Relaxed structures from a DFT study of a neutral Ga atom on Al's site in clean AlN(10-10)

They can include metastable forms and reference structures, such as a clean host or a free molecule. Learned potentials proposed many of the starting structures, and made any amorphous part.

A slab (Al79GaH16N80), relaxed in r2SCAN+rVV10 with the first 48 atoms held:
176
Lattice="12.4152 0 0 0 9.9456 0 0 0 25" pbc="T T F"
H 0 4.48 6
H 3.104 4.48 6
H 6.208 4.48 6
H 9.311 4.48 6
H 0 9.453 6
H 3.104 9.453 6
H 6.208 9.453 6
H 9.311 9.453 6
H 0 2.213 6.542
H 3.104 2.213 6.542
H 6.208 2.213 6.542
H 9.311 2.213 6.542
H 0 7.186 6.542
H 3.104 7.186 6.542
H 6.208 7.186 6.542
H 9.311 7.186 6.542
Al 0 0 7.501
Al 3.104 0 7.501
Al 6.208 0 7.501
Al 9.311 0 7.501
N 0 1.898 7.501
N 3.104 1.898 7.501
N 6.208 1.898 7.501
N 9.311 1.898 7.501
Al 0 4.973 7.501
Al 3.104 4.973 7.501
Al 6.208 4.973 7.501
Al 9.311 4.973 7.501
N 0 6.871 7.501
N 3.104 6.871 7.501
N 6.208 6.871 7.501
N 9.311 6.871 7.501
Al 1.552 2.486 8.397
Al 4.656 2.486 8.397
Al 7.76 2.486 8.397
Al 10.863 2.486 8.397
N 1.552 4.385 8.397
N 4.656 4.385 8.397
N 7.76 4.385 8.397
N 10.863 4.385 8.397
Al 1.552 7.459 8.397
Al 4.656 7.459 8.397
Al 7.76 7.459 8.397
Al 10.863 7.459 8.397
N 1.552 9.357 8.397
N 4.656 9.357 8.397
N 7.76 9.357 8.397
N 10.863 9.357 8.397
N 1.552 1.88 10.176
N 4.656 1.88 10.176
N 7.759 1.88 10.176
N 10.863 1.88 10.175
Al 1.552 4.949 10.184
Al 4.656 4.949 10.184
Al 7.759 4.949 10.184
Al 10.863 4.949 10.183
N 1.552 6.853 10.176
N 4.656 6.853 10.176
N 7.759 6.853 10.176
N 10.863 6.853 10.175
Al 1.552 9.922 10.183
Al 4.656 9.922 10.183
Al 7.759 9.922 10.183
Al 10.863 9.922 10.183
Al 0 2.471 11.08
Al 3.104 2.471 11.08
Al 6.207 2.471 11.08
Al 9.311 2.471 11.08
N 0 4.367 11.089
N 3.104 4.367 11.089
N 6.207 4.367 11.089
N 9.311 4.367 11.089
Al 0 7.444 11.08
Al 3.104 7.444 11.08
Al 6.208 7.444 11.08
Al 9.311 7.444 11.08
N 0 9.34 11.088
N 3.104 9.34 11.089
N 6.208 9.34 11.089
N 9.311 9.339 11.088
N 0 1.88 12.871
N 3.104 1.88 12.872
N 6.207 1.88 12.872
N 9.312 1.88 12.871
Al 0 4.953 12.879
Al 3.104 4.953 12.88
Al 6.207 4.953 12.88
Al 9.311 4.953 12.879
N 0 6.852 12.871
N 3.104 6.852 12.872
N 6.207 6.852 12.872
N 9.312 6.852 12.871
Al 0 9.926 12.879
Al 3.104 9.925 12.879
Al 6.208 9.925 12.879
Al 9.311 9.926 12.879
Al 1.552 2.471 13.762
Al 4.656 2.471 13.764
Al 7.76 2.471 13.762
Al 10.863 2.472 13.763
N 1.552 4.367 13.774
N 4.656 4.367 13.776
N 7.759 4.367 13.774
N 10.863 4.367 13.774
Al 1.552 7.444 13.762
Al 4.656 7.445 13.763
Al 7.76 7.444 13.762
Al 10.863 7.444 13.763
N 1.552 9.34 13.773
N 4.656 9.34 13.774
N 7.76 9.34 13.773
N 10.863 9.34 13.773
N 1.551 1.878 15.56
N 4.656 1.878 15.562
N 7.761 1.878 15.56
N 10.863 1.877 15.561
Al 1.552 4.944 15.578
Al 4.656 4.945 15.581
Al 7.759 4.945 15.578
Al 10.863 4.945 15.578
N 1.551 6.849 15.56
N 4.656 6.85 15.561
N 7.76 6.849 15.56
N 10.863 6.85 15.561
Al 1.552 9.919 15.577
Al 4.656 9.919 15.579
Al 7.76 9.919 15.577
Al 10.863 9.918 15.577
Al 0 2.481 16.42
Al 3.103 2.479 16.42
Al 6.209 2.479 16.42
Al 9.312 2.481 16.42
Al 0 7.455 16.419
Al 3.103 7.458 16.416
Al 6.209 7.458 16.417
Al 9.311 7.455 16.419
N 0 4.367 16.458
N 3.104 4.366 16.463
N 6.207 4.366 16.463
N 9.311 4.367 16.458
N 0 9.341 16.457
N 3.103 9.341 16.456
N 6.208 9.341 16.456
N 9.311 9.341 16.457
N 3.077 1.842 18.249
N 6.235 1.842 18.249
N 9.315 1.854 18.257
N 12.411 1.854 18.257
Al 3.087 4.942 18.328
Al 6.224 4.942 18.328
Al 9.313 4.928 18.332
Al 12.413 4.928 18.333
N -0.001 6.826 18.256
N 3.097 6.833 18.251
N 6.214 6.832 18.251
N 9.313 6.826 18.256
Al 0 9.9 18.333
Al 3.105 9.894 18.337
Al 6.206 9.894 18.337
Al 9.312 9.9 18.332
Al 1.542 2.594 18.906
Ga 4.656 2.631 18.927
Al 7.769 2.594 18.906
Al 10.863 2.594 18.9
Al 1.548 7.569 18.899
Al 4.656 7.555 18.898
Al 7.763 7.569 18.899
Al 10.863 7.567 18.899
N 1.549 4.343 19.102
N 7.762 4.344 19.102
N 10.863 4.343 19.1
N 4.656 4.429 19.124
N 1.549 9.316 19.101
N 4.656 9.303 19.094
N 7.762 9.316 19.101
N 10.863 9.315 19.098

A slab (Al79GaH16N80), relaxed in r2SCAN+rVV10 with the first 48 atoms held:
176
Lattice="12.4152 0 0 0 9.9456 0 0 0 25" pbc="T T F"
H 0 4.48 6
H 3.104 4.48 6
H 6.208 4.48 6
H 9.311 4.48 6
H 0 9.453 6
H 3.104 9.453 6
H 6.208 9.453 6
H 9.311 9.453 6
H 0 2.213 6.542
H 3.104 2.213 6.542
H 6.208 2.213 6.542
H 9.311 2.213 6.542
H 0 7.186 6.542
H 3.104 7.186 6.542
H 6.208 7.186 6.542
H 9.311 7.186 6.542
Al 0 0 7.501
Al 3.104 0 7.501
Al 6.208 0 7.501
Al 9.311 0 7.501
N 0 1.898 7.501
N 3.104 1.898 7.501
N 6.208 1.898 7.501
N 9.311 1.898 7.501
Al 0 4.973 7.501
Al 3.104 4.973 7.501
Al 6.208 4.973 7.501
Al 9.311 4.973 7.501
N 0 6.871 7.501
N 3.104 6.871 7.501
N 6.208 6.871 7.501
N 9.311 6.871 7.501
Al 1.552 2.486 8.397
Al 4.656 2.486 8.397
Al 7.76 2.486 8.397
Al 10.863 2.486 8.397
N 1.552 4.385 8.397
N 4.656 4.385 8.397
N 7.76 4.385 8.397
N 10.863 4.385 8.397
Al 1.552 7.459 8.397
Al 4.656 7.459 8.397
Al 7.76 7.459 8.397
Al 10.863 7.459 8.397
N 1.552 9.357 8.397
N 4.656 9.357 8.397
N 7.76 9.357 8.397
N 10.863 9.357 8.397
N 1.552 1.88 10.176
N 4.656 1.88 10.176
N 7.76 1.88 10.176
N 10.863 1.88 10.176
Al 1.552 4.949 10.183
Al 4.656 4.949 10.183
Al 7.76 4.949 10.183
Al 10.863 4.949 10.183
N 1.552 6.853 10.176
N 4.656 6.853 10.176
N 7.76 6.853 10.175
N 10.863 6.853 10.175
Al 1.552 9.922 10.183
Al 4.656 9.922 10.183
Al 7.76 9.922 10.183
Al 10.863 9.922 10.183
Al 0 2.471 11.08
Al 3.104 2.471 11.081
Al 6.208 2.471 11.08
Al 9.311 2.471 11.081
N 0 4.367 11.088
N 3.104 4.367 11.089
N 6.208 4.367 11.088
N 9.311 4.367 11.089
Al 0 7.444 11.079
Al 3.104 7.444 11.08
Al 6.208 7.444 11.079
Al 9.311 7.444 11.08
N -0.001 9.34 11.088
N 3.104 9.339 11.088
N 6.208 9.34 11.088
N 9.311 9.34 11.089
N 0 1.88 12.873
N 3.104 1.879 12.873
N 6.208 1.88 12.873
N 9.311 1.88 12.873
Al 0 4.952 12.879
Al 3.104 4.953 12.879
Al 6.208 4.953 12.879
Al 9.311 4.953 12.879
N -0.001 6.852 12.871
N 3.104 6.853 12.872
N 6.208 6.852 12.871
N 9.311 6.853 12.872
Al -0.001 9.926 12.878
Al 3.104 9.925 12.879
Al 6.209 9.926 12.878
Al 9.311 9.926 12.88
Al 1.552 2.471 13.764
Al 4.655 2.471 13.764
Al 7.759 2.472 13.764
Al 10.864 2.472 13.764
N 1.552 4.366 13.773
N 4.656 4.366 13.773
N 7.759 4.367 13.773
N 10.863 4.367 13.773
Al 1.551 7.445 13.762
Al 4.657 7.445 13.762
Al 7.759 7.445 13.762
Al 10.863 7.445 13.762
N 1.549 9.34 13.771
N 4.658 9.34 13.771
N 7.759 9.34 13.775
N 10.864 9.34 13.775
N 1.554 1.878 15.564
N 4.654 1.878 15.564
N 7.759 1.877 15.563
N 10.864 1.877 15.563
Al 1.55 4.945 15.576
Al 4.657 4.945 15.576
Al 7.759 4.946 15.577
Al 10.864 4.946 15.577
N 1.548 6.847 15.559
N 4.659 6.847 15.559
N 7.759 6.851 15.56
N 10.864 6.851 15.56
Al 1.551 9.919 15.575
Al 4.656 9.919 15.575
Al 7.758 9.918 15.579
Al 10.865 9.918 15.579
Al 0.001 2.481 16.422
Al 3.104 2.486 16.424
Al 6.206 2.481 16.422
Al 9.311 2.483 16.42
Al 3.104 7.449 16.413
Al 0 7.457 16.419
Al 6.208 7.457 16.419
Al 9.311 7.454 16.419
N 3.104 9.325 16.425
N -0.001 4.366 16.458
N 3.104 4.372 16.457
N 6.208 4.366 16.458
N 9.311 4.369 16.457
N 0.003 9.344 16.463
N 6.205 9.344 16.463
N 9.311 9.34 16.456
N 0.005 1.857 18.264
N 3.104 1.901 18.273
N 6.202 1.857 18.264
N 9.311 1.855 18.256
Al 3.104 4.935 18.329
Al 6.215 4.932 18.329
Al 9.311 4.927 18.332
Al 12.408 4.932 18.329
N 3.104 6.834 18.252
N 6.215 6.826 18.252
N 9.311 6.826 18.257
N 12.407 6.826 18.252
Al 6.212 9.901 18.34
Al 9.311 9.902 18.329
Al 12.41 9.901 18.34
Ga 3.104 9.894 18.372
Al 1.545 2.619 18.909
Al 4.663 2.619 18.909
Al 7.76 2.593 18.9
Al 10.863 2.593 18.9
Al 1.546 7.547 18.908
Al 4.662 7.547 18.908
Al 7.762 7.57 18.898
Al 10.861 7.57 18.898
N 7.761 4.341 19.098
N 10.862 4.341 19.098
N 1.548 4.368 19.103
N 4.66 4.369 19.103
N 7.765 9.318 19.099
N 10.858 9.318 19.099
N 1.51 9.292 19.158
N 4.698 9.292 19.158

A slab (Al79GaH16N80), relaxed in r2SCAN+rVV10 with the first 48 atoms held:
176
Lattice="12.4152 0 0 0 9.9456 0 0 0 25" pbc="T T F"
H 0 4.48 6
H 3.104 4.48 6
H 6.208 4.48 6
H 9.311 4.48 6
H 0 9.453 6
H 3.104 9.453 6
H 6.208 9.453 6
H 9.311 9.453 6
H 0 2.213 6.542
H 3.104 2.213 6.542
H 6.208 2.213 6.542
H 9.311 2.213 6.542
H 0 7.186 6.542
H 3.104 7.186 6.542
H 6.208 7.186 6.542
H 9.311 7.186 6.542
Al 0 0 7.501
Al 3.104 0 7.501
Al 6.208 0 7.501
Al 9.311 0 7.501
N 0 1.898 7.501
N 3.104 1.898 7.501
N 6.208 1.898 7.501
N 9.311 1.898 7.501
Al 0 4.973 7.501
Al 3.104 4.973 7.501
Al 6.208 4.973 7.501
Al 9.311 4.973 7.501
N 0 6.871 7.501
N 3.104 6.871 7.501
N 6.208 6.871 7.501
N 9.311 6.871 7.501
Al 1.552 2.486 8.397
Al 4.656 2.486 8.397
Al 7.76 2.486 8.397
Al 10.863 2.486 8.397
N 1.552 4.385 8.397
N 4.656 4.385 8.397
N 7.76 4.385 8.397
N 10.863 4.385 8.397
Al 1.552 7.459 8.397
Al 4.656 7.459 8.397
Al 7.76 7.459 8.397
Al 10.863 7.459 8.397
N 1.552 9.357 8.397
N 4.656 9.357 8.397
N 7.76 9.357 8.397
N 10.863 9.357 8.397
N 1.552 1.88 10.176
N 4.656 1.88 10.176
N 7.76 1.88 10.175
N 10.863 1.88 10.175
Al 1.552 4.949 10.184
Al 4.656 4.949 10.184
Al 7.76 4.949 10.183
Al 10.863 4.949 10.183
N 1.552 6.853 10.176
N 4.656 6.853 10.176
N 7.76 6.853 10.176
N 10.863 6.853 10.176
Al 1.552 9.922 10.184
Al 4.656 9.922 10.184
Al 7.76 9.922 10.184
Al 10.863 9.922 10.184
Al -0.001 2.471 11.078
Al 3.104 2.471 11.08
Al 6.209 2.471 11.078
Al 9.311 2.471 11.08
N 0 4.367 11.088
N 3.104 4.367 11.09
N 6.208 4.367 11.088
N 9.311 4.367 11.089
Al 0 7.444 11.08
Al 3.104 7.444 11.081
Al 6.208 7.444 11.08
Al 9.311 7.444 11.08
N 0 9.339 11.089
N 3.104 9.34 11.089
N 6.208 9.339 11.088
N 9.311 9.339 11.089
N 3.104 1.881 12.873
N 6.21 1.88 12.869
N 9.311 1.879 12.872
N 12.412 1.88 12.869
Al -0.001 4.952 12.879
Al 3.104 4.953 12.881
Al 6.208 4.952 12.879
Al 9.311 4.952 12.879
N -0.001 6.852 12.872
N 3.104 6.852 12.873
N 6.208 6.852 12.872
N 9.311 6.852 12.872
Al 0 9.925 12.879
Al 3.104 9.926 12.88
Al 6.208 9.925 12.879
Al 9.311 9.925 12.88
Al 1.548 2.472 13.758
Al 4.66 2.472 13.758
Al 7.76 2.471 13.764
Al 10.863 2.471 13.764
N 1.552 4.367 13.776
N 4.656 4.368 13.776
N 7.76 4.366 13.774
N 10.863 4.366 13.774
Al 1.551 7.446 13.762
Al 4.656 7.446 13.762
Al 7.76 7.444 13.764
Al 10.863 7.444 13.764
N 1.552 9.338 13.772
N 4.656 9.338 13.772
N 7.759 9.34 13.775
N 10.863 9.34 13.775
N 1.516 1.86 15.544
N 4.691 1.86 15.544
N 7.763 1.877 15.562
N 10.86 1.877 15.562
Al 7.761 4.945 15.578
Al 10.862 4.945 15.578
Al 1.544 4.959 15.576
Al 4.664 4.959 15.576
N 7.76 6.849 15.562
N 10.862 6.849 15.562
N 1.549 6.86 15.561
N 4.659 6.86 15.561
Al 1.55 9.908 15.58
Al 4.658 9.908 15.58
Al 7.76 9.918 15.58
Al 10.863 9.918 15.58
Ga 3.104 2.495 16.425
Al 6.216 2.483 16.425
Al 9.311 2.482 16.422
Al 12.407 2.483 16.425
Al 3.104 7.455 16.425
Al 6.211 7.456 16.423
Al 9.311 7.454 16.422
Al 12.412 7.456 16.423
N 0 4.368 16.458
N 3.104 4.429 16.464
N 6.208 4.368 16.458
N 9.311 4.367 16.459
N 3.104 9.343 16.465
N 6.211 9.338 16.462
N 9.311 9.339 16.459
N 12.412 9.338 16.462
N 3.104 1.836 18.327
N 0.001 1.854 18.262
N 6.206 1.854 18.262
N 9.311 1.852 18.259
Al 3.104 4.938 18.345
Al 6.209 4.927 18.333
Al 9.311 4.926 18.335
Al 12.414 4.927 18.333
N 3.104 6.832 18.265
N 6.211 6.824 18.258
N 9.311 6.826 18.26
N 12.412 6.824 18.258
Al 0.001 9.899 18.337
Al 6.207 9.899 18.337
Al 9.311 9.899 18.334
Al 3.104 9.89 18.35
Al 1.548 2.596 18.917
Al 4.659 2.596 18.917
Al 7.76 2.591 18.903
Al 10.863 2.591 18.903
Al 1.548 7.561 18.905
Al 4.66 7.561 18.905
Al 7.76 7.567 18.901
Al 10.862 7.567 18.901
N 1.551 4.347 19.1
N 4.657 4.347 19.1
N 7.76 4.341 19.1
N 10.863 4.341 19.1
N 1.547 9.308 19.107
N 4.661 9.308 19.107
N 7.76 9.316 19.101
N 10.862 9.316 19.101

A slab (Al79GaH16N80), relaxed in r2SCAN+rVV10 with the first 48 atoms held:
176
Lattice="12.4152 0 0 0 9.9456 0 0 0 25" pbc="T T F"
H 0 4.48 6
H 3.104 4.48 6
H 6.208 4.48 6
H 9.311 4.48 6
H 0 9.453 6
H 3.104 9.453 6
H 6.208 9.453 6
H 9.311 9.453 6
H 0 2.213 6.542
H 3.104 2.213 6.542
H 6.208 2.213 6.542
H 9.311 2.213 6.542
H 0 7.186 6.542
H 3.104 7.186 6.542
H 6.208 7.186 6.542
H 9.311 7.186 6.542
Al 0 0 7.501
Al 3.104 0 7.501
Al 6.208 0 7.501
Al 9.311 0 7.501
N 0 1.898 7.501
N 3.104 1.898 7.501
N 6.208 1.898 7.501
N 9.311 1.898 7.501
Al 0 4.973 7.501
Al 3.104 4.973 7.501
Al 6.208 4.973 7.501
Al 9.311 4.973 7.501
N 0 6.871 7.501
N 3.104 6.871 7.501
N 6.208 6.871 7.501
N 9.311 6.871 7.501
Al 1.552 2.486 8.397
Al 4.656 2.486 8.397
Al 7.76 2.486 8.397
Al 10.863 2.486 8.397
N 1.552 4.385 8.397
N 4.656 4.385 8.397
N 7.76 4.385 8.397
N 10.863 4.385 8.397
Al 1.552 7.459 8.397
Al 4.656 7.459 8.397
Al 7.76 7.459 8.397
Al 10.863 7.459 8.397
N 1.552 9.357 8.397
N 4.656 9.357 8.397
N 7.76 9.357 8.397
N 10.863 9.357 8.397
N 1.551 1.88 10.176
N 4.656 1.88 10.176
N 7.76 1.88 10.176
N 10.863 1.88 10.176
Al 1.551 4.949 10.183
Al 4.656 4.949 10.184
Al 7.76 4.949 10.183
Al 10.863 4.949 10.184
N 1.551 6.852 10.175
N 4.656 6.853 10.176
N 7.76 6.852 10.175
N 10.863 6.853 10.176
Al 1.55 9.922 10.182
Al 4.656 9.922 10.183
Al 7.761 9.922 10.182
Al 10.863 9.922 10.184
Al 0 2.471 11.081
Al 3.103 2.471 11.08
Al 6.208 2.471 11.08
Al 9.312 2.471 11.081
N 0 4.367 11.09
N 3.103 4.366 11.088
N 6.208 4.366 11.088
N 9.312 4.367 11.089
Al 0 7.443 11.081
Al 3.103 7.444 11.08
Al 6.209 7.444 11.08
Al 9.312 7.443 11.081
N 0 9.339 11.09
N 3.101 9.34 11.084
N 6.21 9.34 11.084
N 9.312 9.339 11.09
N 0 1.879 12.873
N 3.104 1.881 12.873
N 6.207 1.881 12.873
N 9.311 1.879 12.873
Al 0 4.953 12.88
Al 3.101 4.953 12.878
Al 6.21 4.953 12.878
Al 9.312 4.953 12.88
N 0 6.853 12.873
N 3.1 6.85 12.871
N 6.211 6.85 12.871
N 9.312 6.853 12.873
Al -0.001 9.925 12.88
Al 3.099 9.927 12.873
Al 6.212 9.927 12.873
Al 9.312 9.925 12.88
N 4.656 9.323 13.732
Al 1.552 2.471 13.765
Al 4.656 2.483 13.759
Al 7.759 2.471 13.765
Al 10.863 2.472 13.765
N 1.551 4.366 13.775
N 4.656 4.376 13.772
N 7.76 4.366 13.775
N 10.863 4.367 13.775
Al 1.552 7.445 13.765
Al 4.656 7.435 13.761
Al 7.76 7.445 13.765
Al 10.863 7.444 13.765
N 1.552 9.341 13.776
N 7.759 9.341 13.776
N 10.863 9.34 13.776
N 1.552 1.878 15.564
N 4.656 1.933 15.565
N 7.759 1.878 15.564
N 10.863 1.877 15.563
Al 1.548 4.946 15.579
Al 4.656 4.946 15.581
Al 7.763 4.946 15.579
Al 10.863 4.945 15.58
N 1.548 6.848 15.562
N 7.763 6.848 15.562
N 10.863 6.849 15.564
N 4.656 6.853 15.565
Al 1.543 9.919 15.581
Ga 4.656 9.922 15.585
Al 7.768 9.919 15.581
Al 10.863 9.918 15.581
Al -0.001 2.481 16.424
Al 3.097 2.495 16.427
Al 6.215 2.495 16.427
Al 9.312 2.481 16.424
Al 3.099 7.443 16.427
Al 6.212 7.443 16.427
Al -0.001 7.454 16.423
Al 9.312 7.454 16.423
N -0.001 4.366 16.461
N 3.1 4.378 16.463
N 6.212 4.378 16.463
N 9.312 4.366 16.461
N 3.065 9.323 16.489
N 6.246 9.323 16.489
N 9.315 9.34 16.463
N 12.411 9.34 16.463
N -0.001 1.852 18.261
N 3.102 1.853 18.26
N 6.21 1.853 18.26
N 9.312 1.852 18.261
Al 0 4.926 18.336
Al 3.103 4.927 18.341
Al 6.208 4.927 18.341
Al 9.311 4.926 18.336
N 0.001 6.826 18.261
N 3.103 6.825 18.269
N 6.208 6.825 18.269
N 9.311 6.826 18.261
Al -0.001 9.898 18.34
Al 3.098 9.9 18.348
Al 6.214 9.9 18.348
Al 9.312 9.898 18.34
Al 1.55 2.592 18.905
Al 4.656 2.59 18.9
Al 7.761 2.592 18.905
Al 10.863 2.593 18.903
Al 1.551 7.567 18.907
Al 4.656 7.569 18.903
Al 7.761 7.567 18.907
Al 10.863 7.565 18.903
N 1.55 4.341 19.103
N 4.656 4.339 19.101
N 7.761 4.341 19.103
N 10.863 4.342 19.101
N 1.547 9.315 19.115
N 4.656 9.319 19.103
N 7.764 9.315 19.115
N 10.863 9.313 19.105

A slab (Al79GaH16N80), relaxed in r2SCAN+rVV10 with the first 48 atoms held:
176
Lattice="12.4152 0 0 0 9.9456 0 0 0 25" pbc="T T F"
H 0 4.48 6
H 3.104 4.48 6
H 6.208 4.48 6
H 9.311 4.48 6
H 0 9.453 6
H 3.104 9.453 6
H 6.208 9.453 6
H 9.311 9.453 6
H 0 2.213 6.542
H 3.104 2.213 6.542
H 6.208 2.213 6.542
H 9.311 2.213 6.542
H 0 7.186 6.542
H 3.104 7.186 6.542
H 6.208 7.186 6.542
H 9.311 7.186 6.542
Al 0 0 7.501
Al 3.104 0 7.501
Al 6.208 0 7.501
Al 9.311 0 7.501
N 0 1.898 7.501
N 3.104 1.898 7.501
N 6.208 1.898 7.501
N 9.311 1.898 7.501
Al 0 4.973 7.501
Al 3.104 4.973 7.501
Al 6.208 4.973 7.501
Al 9.311 4.973 7.501
N 0 6.871 7.501
N 3.104 6.871 7.501
N 6.208 6.871 7.501
N 9.311 6.871 7.501
Al 1.552 2.486 8.397
Al 4.656 2.486 8.397
Al 7.76 2.486 8.397
Al 10.863 2.486 8.397
N 1.552 4.385 8.397
N 4.656 4.385 8.397
N 7.76 4.385 8.397
N 10.863 4.385 8.397
Al 1.552 7.459 8.397
Al 4.656 7.459 8.397
Al 7.76 7.459 8.397
Al 10.863 7.459 8.397
N 1.552 9.357 8.397
N 4.656 9.357 8.397
N 7.76 9.357 8.397
N 10.863 9.357 8.397
N 1.553 1.882 10.177
N 4.655 1.882 10.177
N 7.759 1.88 10.176
N 10.863 1.88 10.176
Al 7.76 4.949 10.184
Al 10.863 4.949 10.184
Al 1.549 4.951 10.183
Al 4.658 4.951 10.183
N 1.549 6.851 10.175
N 4.659 6.851 10.175
N 7.76 6.853 10.176
N 10.863 6.853 10.176
Al 1.548 9.924 10.18
Al 4.66 9.924 10.18
Al 7.76 9.922 10.184
Al 10.863 9.922 10.184
N 3.104 9.323 11.049
Al 0 2.471 11.082
Al 3.104 2.484 11.075
Al 6.208 2.471 11.082
Al 9.311 2.471 11.081
N -0.001 4.366 11.09
N 3.104 4.377 11.087
N 6.208 4.366 11.09
N 9.311 4.367 11.09
Al 0 7.444 11.082
Al 3.104 7.434 11.079
Al 6.208 7.444 11.082
Al 9.311 7.443 11.082
N 0 9.341 11.092
N 6.208 9.341 11.092
N 9.311 9.34 11.09
N 0 1.881 12.875
N 3.104 1.938 12.876
N 6.208 1.881 12.875
N 9.311 1.88 12.874
Al 3.104 4.953 12.883
Al 6.211 4.954 12.881
Al 9.311 4.952 12.882
Al 12.412 4.954 12.881
N 3.104 6.855 12.876
N 6.211 6.85 12.873
N 9.311 6.852 12.874
N 12.411 6.85 12.873
Ga 3.104 9.933 12.885
Al 6.217 9.927 12.883
Al 9.311 9.925 12.882
Al 12.406 9.927 12.883
Al 1.545 2.484 13.771
Al 4.663 2.484 13.771
Al 7.761 2.471 13.767
Al 10.862 2.471 13.767
N 1.548 4.376 13.78
N 4.66 4.377 13.78
N 7.761 4.366 13.777
N 10.862 4.366 13.777
Al 1.548 7.434 13.77
Al 4.66 7.434 13.77
Al 7.761 7.444 13.767
Al 10.862 7.444 13.767
N 1.513 9.323 13.801
N 4.695 9.323 13.801
N 7.764 9.339 13.779
N 10.858 9.339 13.779
N 1.551 1.878 15.566
N 4.657 1.878 15.566
N 7.76 1.876 15.566
N 10.863 1.876 15.566
Al 1.551 4.946 15.586
Al 4.657 4.946 15.586
Al 7.76 4.945 15.582
Al 10.863 4.945 15.582
N 1.551 6.848 15.571
N 4.656 6.848 15.571
N 7.76 6.85 15.565
N 10.863 6.85 15.565
Al 1.547 9.919 15.592
Al 4.661 9.919 15.592
Al 7.761 9.917 15.584
Al 10.862 9.917 15.584
Al 3.104 2.481 16.424
Al 6.209 2.481 16.426
Al 9.311 2.481 16.425
Al 12.414 2.481 16.426
Al -0.001 7.454 16.427
Al 3.104 7.455 16.425
Al 6.209 7.454 16.427
Al 9.311 7.454 16.425
N 3.104 4.366 16.462
N 6.209 4.366 16.463
N 9.311 4.367 16.462
N 12.414 4.366 16.463
N 3.104 9.341 16.463
N 6.212 9.34 16.469
N 9.311 9.339 16.465
N 12.411 9.34 16.469
N -0.001 1.853 18.264
N 3.104 1.853 18.262
N 6.208 1.853 18.264
N 9.311 1.852 18.263
Al -0.001 4.926 18.339
Al 3.104 4.926 18.338
Al 6.208 4.926 18.338
Al 9.311 4.926 18.338
N -0.001 6.825 18.264
N 3.104 6.826 18.264
N 6.208 6.825 18.264
N 9.311 6.826 18.263
Al 3.104 9.899 18.34
Al 6.21 9.899 18.342
Al 9.311 9.898 18.341
Al 12.413 9.899 18.342
Al 1.552 2.593 18.904
Al 4.656 2.593 18.904
Al 7.76 2.593 18.905
Al 10.863 2.593 18.905
Al 1.552 7.565 18.905
Al 4.656 7.565 18.905
Al 7.76 7.565 18.906
Al 10.863 7.565 18.906
N 1.552 4.342 19.103
N 4.656 4.342 19.103
N 7.76 4.342 19.104
N 10.863 4.342 19.104
N 1.552 9.315 19.105
N 4.656 9.315 19.105
N 7.761 9.314 19.109
N 10.862 9.314 19.109
